Relaxed structures from a DFT study of one Ga atom on free-standing monolayer 1H-MoSe2 with two neighbouring empty Se columns

They can include metastable forms and reference structures, such as a clean host or a free molecule. Learned potentials proposed many of the starting structures, and made any amorphous part.

A slab (GaMo27Se50, net moment 1 μB), relaxed in r2SCAN+rVV10:
78
Lattice="14.8664 8.5831 0 -14.8664 8.5831 0 0 0 17" pbc="T T F"
Se 0.808 0.538 6.23
Se 4.156 4.328 6.212
Se -10.945 7.224 6.231
Se -9.083 10.024 6.203
Se -0.718 12.913 6.25
Se 2.46 12.912 6.248
Se 0.798 4.073 6.317
Se -5.761 4.311 6.276
Se -2.42 4.335 6.252
Se -0.784 7.135 6.285
Se 2.51 7.086 6.303
Se -7.497 7.195 6.29
Se -4.121 7.181 6.266
Se 5.859 7.185 6.276
Se 9.235 7.201 6.303
Se -5.744 10.04 6.261
Se -2.422 10.021 6.27
Se 0.875 9.988 6.274
Se 4.167 10.008 6.266
Se 7.516 10.044 6.277
Se 10.955 10.057 6.314
Se -7.379 12.902 6.284
Se -4.027 12.908 6.282
Se 5.764 12.9 6.269
Se -2.222 15.789 6.27
Mo 4.327 2.516 7.913
Mo 2.532 5.136 7.94
Mo -7.447 5.261 7.917
Mo -4.131 5.288 7.931
Mo 5.81 5.278 7.925
Mo -12.738 7.686 7.907
Mo -5.781 8.141 7.916
Mo -2.447 8.112 7.931
Mo 0.861 8.088 7.936
Mo 4.18 8.104 7.93
Mo 7.531 8.138 7.93
Mo 10.951 8.134 7.946
Mo -9.214 8.184 7.908
Mo -7.416 10.953 7.914
Mo -4.072 10.984 7.923
Mo -0.761 10.97 7.927
Mo 2.513 10.967 7.923
Mo 5.813 10.979 7.922
Mo 9.17 10.999 7.936
Mo -5.689 13.852 7.928
Mo -2.329 13.859 7.934
Mo 0.868 13.904 7.92
Mo 4.078 13.874 7.913
Mo -0.398 16.282 7.946
Mo 0.096 2.296 7.951
Mo -2.277 2.563 7.972
Mo -0.798 5.238 7.961
Se -7.505 7.199 9.534
Se 0.806 4.083 9.591
Se -5.782 4.325 9.579
Se 4.17 4.312 9.639
Se 2.516 7.093 9.568
Se -10.939 7.228 9.581
Se -4.138 7.194 9.583
Se -0.786 7.162 9.6
Se 5.858 7.18 9.581
Se 9.22 7.188 9.567
Se -9.086 10.018 9.618
Se -5.753 10.037 9.573
Se -2.427 10.026 9.584
Se 0.879 9.999 9.583
Se 4.168 10.016 9.584
Se 7.502 10.046 9.58
Se 10.915 10.045 9.591
Se -7.382 12.89 9.559
Se -4.033 12.899 9.574
Se -0.708 12.91 9.602
Se 2.467 12.921 9.589
Se 5.76 12.907 9.563
Se -2.226 15.775 9.625
Se 0.87 0.513 9.654
Se -2.458 4.39 9.652
Ga -1.256 1.962 10.797

A slab (GaMo27Se50, net moment 1 μB), relaxed in r2SCAN+rVV10:
78
Lattice="14.8664 8.5831 0 -14.8664 8.5831 0 0 0 17" pbc="T T F"
Se -5.762 4.342 6.744
Se -2.43 4.37 6.706
Se 4.204 4.362 6.698
Se -4.108 7.2 6.739
Se 5.875 7.223 6.736
Se -9.005 10.047 6.708
Se -5.696 10.045 6.731
Se -2.393 10.027 6.741
Se 0.897 9.993 6.75
Se 4.174 10.027 6.74
Se 7.514 10.08 6.737
Se -4.014 12.909 6.742
Se -0.704 12.91 6.718
Se 2.466 12.937 6.738
Se -2.244 15.775 6.716
Se 0.746 0.542 6.774
Se 0.787 4.045 6.828
Se -0.769 7.144 6.752
Se 2.522 7.074 6.788
Se -7.485 7.215 6.782
Se 9.234 7.222 6.753
Se -10.978 7.285 6.779
Se 10.935 10.074 6.75
Se -7.343 12.921 6.767
Se 5.754 12.938 6.759
Mo -2.319 2.589 8.414
Mo 4.481 2.606 8.432
Mo 2.551 5.123 8.423
Mo -7.438 5.281 8.4
Mo -4.124 5.31 8.4
Mo -0.8 5.254 8.426
Mo 5.853 5.339 8.401
Mo -2.428 8.121 8.404
Mo 0.873 8.09 8.41
Mo 4.196 8.121 8.402
Mo -9.182 8.199 8.413
Mo -5.753 8.158 8.401
Mo 7.542 8.175 8.389
Mo 10.938 8.162 8.392
Mo -7.325 10.97 8.404
Mo -4.039 10.99 8.396
Mo -0.738 10.975 8.402
Mo 2.526 10.979 8.403
Mo 5.818 11.002 8.396
Mo 9.176 11.019 8.393
Mo -2.327 13.849 8.397
Mo -5.658 13.881 8.391
Mo 0.853 13.899 8.41
Mo 4.068 13.902 8.415
Mo -0.457 16.245 8.418
Mo -0.027 2.302 8.488
Mo -12.787 7.698 8.474
Ga 2.438 1.765 9.344
Se -5.764 4.336 10.05
Se 2.529 7.094 10.037
Se -7.473 7.208 10.027
Se 9.23 7.223 10.025
Se 7.518 10.075 10.046
Se -7.33 12.929 10.031
Se -4.019 12.908 10.044
Se 5.766 12.923 10.045
Se 0.775 4.115 10.109
Se -2.455 4.373 10.119
Se 4.251 4.41 10.138
Se -10.915 7.242 10.102
Se -4.112 7.2 10.064
Se -0.778 7.166 10.074
Se 5.889 7.232 10.056
Se -8.964 10.043 10.124
Se -5.687 10.047 10.068
Se -2.399 10.033 10.059
Se 0.897 9.999 10.06
Se 4.181 10.029 10.06
Se 10.923 10.067 10.051
Se -0.715 12.91 10.088
Se 2.465 12.926 10.078
Se -2.285 15.764 10.079
Se 0.572 0.429 10.302

A slab (GaMo27Se50, net moment 1 μB), relaxed in r2SCAN+rVV10:
78
Lattice="14.8664 8.5831 0 -14.8664 8.5831 0 0 0 17" pbc="T T F"
Se 0.567 0.431 6.698
Se 0.774 4.115 6.892
Se -2.457 4.373 6.881
Se 4.25 4.41 6.862
Se -10.917 7.245 6.898
Se -4.113 7.2 6.937
Se -0.779 7.165 6.927
Se 5.887 7.233 6.945
Se -8.965 10.043 6.876
Se -5.688 10.047 6.932
Se -2.4 10.032 6.942
Se 0.895 9.999 6.941
Se 4.179 10.03 6.941
Se 10.922 10.066 6.95
Se -0.717 12.909 6.913
Se 2.463 12.928 6.922
Se -2.287 15.763 6.922
Se -5.766 4.336 6.951
Se 2.528 7.095 6.963
Se -7.473 7.208 6.974
Se 9.228 7.223 6.975
Se 7.516 10.076 6.954
Se -7.331 12.929 6.969
Se -4.021 12.908 6.956
Se 5.764 12.924 6.956
Ga 2.434 1.772 7.653
Mo -0.031 2.3 8.513
Mo -12.789 7.703 8.527
Mo -2.322 2.589 8.587
Mo 4.48 2.605 8.567
Mo 2.551 5.122 8.577
Mo -7.439 5.281 8.601
Mo -4.125 5.31 8.601
Mo -0.801 5.254 8.575
Mo 5.852 5.339 8.599
Mo -2.43 8.121 8.596
Mo 0.872 8.09 8.591
Mo 4.195 8.121 8.598
Mo -9.182 8.2 8.587
Mo -5.754 8.158 8.6
Mo 7.541 8.175 8.611
Mo 10.937 8.161 8.609
Mo -7.326 10.971 8.596
Mo -4.04 10.99 8.605
Mo -0.739 10.975 8.598
Mo 2.524 10.981 8.597
Mo 5.816 11.003 8.604
Mo 9.175 11.019 8.608
Mo -2.329 13.848 8.604
Mo -5.66 13.881 8.609
Mo 0.851 13.9 8.59
Mo 4.065 13.904 8.585
Mo -0.459 16.246 8.582
Se 0.741 0.543 10.228
Se 0.787 4.045 10.172
Se -0.77 7.143 10.248
Se 2.521 7.073 10.212
Se -7.487 7.215 10.218
Se 9.233 7.222 10.247
Se -10.98 7.288 10.221
Se -7.344 12.921 10.234
Se 5.751 12.939 10.241
Se -5.764 4.342 10.256
Se -2.431 4.372 10.295
Se 4.203 4.361 10.302
Se -4.109 7.201 10.262
Se 5.874 7.223 10.264
Se -9.005 10.047 10.291
Se -5.697 10.045 10.27
Se -2.394 10.026 10.26
Se 0.896 9.993 10.251
Se 4.173 10.028 10.261
Se 7.512 10.081 10.263
Se 10.934 10.073 10.251
Se -4.016 12.908 10.259
Se -0.705 12.91 10.282
Se 2.464 12.939 10.262
Se -2.245 15.774 10.284

A slab (GaMo27Se50, net moment 1 μB), relaxed in r2SCAN+rVV10:
78
Lattice="14.8664 8.5831 0 -14.8664 8.5831 0 0 0 17" pbc="T T F"
Se 0.783 4.275 6.781
Se -2.504 4.393 6.754
Se -10.904 7.172 6.846
Se -0.833 7.198 6.839
Se 10.832 10.07 6.803
Se 2.417 12.917 6.847
Se -2.138 15.7 6.787
Se 2.272 1.353 6.851
Se -5.805 4.315 6.854
Se 4.108 4.257 6.864
Se 7.457 4.319 6.88
Se 2.495 7.142 6.852
Se -7.502 7.177 6.861
Se -4.175 7.205 6.852
Se 5.83 7.154 6.869
Se 9.245 7.202 6.887
Se -9.157 10.023 6.869
Se -5.815 10.044 6.878
Se -2.485 10.036 6.864
Se 0.847 10.013 6.866
Se 4.14 10.017 6.865
Se 7.467 10.023 6.853
Se -4.08 12.899 6.879
Se -0.776 12.866 6.873
Se 5.735 12.894 6.869
Ga -1.089 0.791 7.285
Mo 0.541 2.433 8.409
Mo -2.385 2.583 8.407
Mo 4.012 2.338 8.496
Mo 2.436 5.213 8.486
Mo 5.778 5.242 8.519
Mo -7.468 5.264 8.51
Mo -4.137 5.288 8.49
Mo -0.849 5.251 8.457
Mo -12.648 7.988 8.487
Mo -9.182 8.118 8.509
Mo -5.833 8.127 8.521
Mo -2.502 8.128 8.51
Mo 0.84 8.102 8.506
Mo 4.153 8.099 8.516
Mo 7.514 8.126 8.51
Mo 11 8.175 8.484
Mo -0.811 10.94 8.532
Mo -7.479 10.985 8.528
Mo -4.133 10.987 8.531
Mo 2.484 10.973 8.526
Mo 5.796 10.971 8.515
Mo 9.14 10.978 8.49
Mo -5.715 13.859 8.528
Mo 0.795 13.878 8.535
Mo 4.046 13.856 8.511
Mo -2.406 13.828 8.552
Mo -0.318 16.056 8.63
Se 2.122 1.322 10.093
Se 0.731 4.205 10.128
Se 4.075 4.247 10.146
Se -5.779 4.304 10.144
Se -10.928 7.194 10.149
Se -0.831 7.15 10.14
Se 9.264 7.234 10.125
Se 10.942 10.083 10.106
Se -2.449 4.324 10.168
Se 7.446 4.322 10.173
Se 2.483 7.116 10.157
Se -7.51 7.171 10.167
Se -4.162 7.175 10.166
Se 5.833 7.159 10.162
Se -9.188 10.015 10.163
Se -5.819 10.034 10.179
Se -2.485 10.013 10.188
Se 0.85 9.991 10.179
Se 4.148 10.01 10.174
Se 7.494 10.03 10.161
Se -4.092 12.894 10.194
Se -0.773 12.862 10.206
Se 2.436 12.918 10.202
Se 5.74 12.898 10.157
Se -2.191 15.764 10.246
